Relaxed structures: GaAs/In0.125Ga0.875As0.875P0.125 on GaAs(001)

Each layer is strained to the substrate's lattice, and an alloy is one quasirandom cell.

A superlattice of the two layers (As46Ga45In3P2), relaxed in r2SCAN:
96
Lattice="7.9917 0 0 0 7.9917 0 0 0 34.0617" pbc="T T T"
Ga 0.006 0 0.699
Ga 3.992 0.005 0.716
Ga 0.007 3.999 0.702
Ga 3.99 3.993 0.758
As 1.994 0.003 2.127
As 5.999 0.001 2.117
As 1.985 3.995 2.143
As 6.007 3.997 2.131
Ga 1.992 1.996 3.546
Ga 5.999 1.996 3.537
Ga 1.994 5.998 3.543
Ga 5.997 5.997 3.537
As 3.997 1.998 4.947
As 3.997 5.995 4.947
As 7.989 1.996 4.956
As 7.99 5.997 4.954
Ga 3.996 0.001 6.36
Ga 7.99 0 6.363
Ga 3.996 3.996 6.361
Ga 7.99 3.997 6.363
As 1.995 0 7.769
As 5.995 0 7.77
As 1.997 3.996 7.773
As 5.994 3.996 7.775
Ga 1.994 1.995 9.182
Ga 5.996 1.995 9.182
Ga 1.994 5.997 9.182
Ga 5.996 5.997 9.182
As 3.996 1.988 10.584
As 7.99 1.996 10.602
As 3.996 6.004 10.584
As 7.99 5.996 10.6
Ga 3.996 0 12.012
Ga 7.99 -0.001 12.02
Ga 3.996 3.996 11.967
Ga 7.989 3.997 12.012
As 2.022 3.997 13.39
As 5.967 3.996 13.398
As 2.001 7.99 13.43
As 5.989 7.991 13.435
Ga 2.018 2.016 14.817
Ga 5.971 2.014 14.829
Ga 2.019 5.975 14.823
Ga 5.969 5.977 14.83
As 0.004 2.087 16.18
As 0.002 5.903 16.185
As 3.988 1.996 16.277
As 3.99 5.995 16.283
In 0.013 0.002 17.694
Ga 3.985 0.002 17.712
Ga 0.002 3.993 17.683
Ga 3.99 3.993 17.698
As 1.992 3.995 19.124
As 5.997 3.987 19.104
As 5.909 0.008 19.188
As 2.084 7.991 19.233
Ga 5.983 5.976 20.529
Ga 2.009 2.028 20.591
Ga 5.979 2.015 20.565
Ga 2.005 5.962 20.592
As 4.006 2.019 22.002
As 7.978 2.007 21.984
As 4.027 5.967 21.968
As 7.956 5.981 21.967
Ga 4.059 4.009 23.405
Ga 7.922 4 23.418
Ga 4.016 7.973 23.364
Ga 7.963 7.984 23.38
As 2.013 4.071 24.716
As 2.002 7.909 24.739
As 5.98 0.01 24.83
P 5.968 3.985 24.807
Ga 5.934 2.058 26.222
Ga 5.976 5.933 26.172
Ga 2.021 5.974 26.205
In 2.061 2.008 26.26
As 7.987 5.895 27.56
As 4.01 5.988 27.647
P 4.106 2.006 27.737
As 7.888 2.096 27.654
Ga 4.041 0.028 29.064
Ga 4.024 3.972 29.071
Ga 7.977 4.018 29.108
In 7.968 7.966 29.101
As 2.014 3.993 30.488
As 5.989 4.017 30.534
As 2.109 0.009 30.556
As 5.898 7.983 30.626
Ga 2.02 2.016 31.943
Ga 2.036 5.982 31.932
Ga 5.979 2.025 31.965
Ga 5.966 5.977 31.991
As 0.009 2.001 33.346
As 0.018 5.995 33.34
As 3.993 2.022 33.388
As 3.985 5.973 33.405
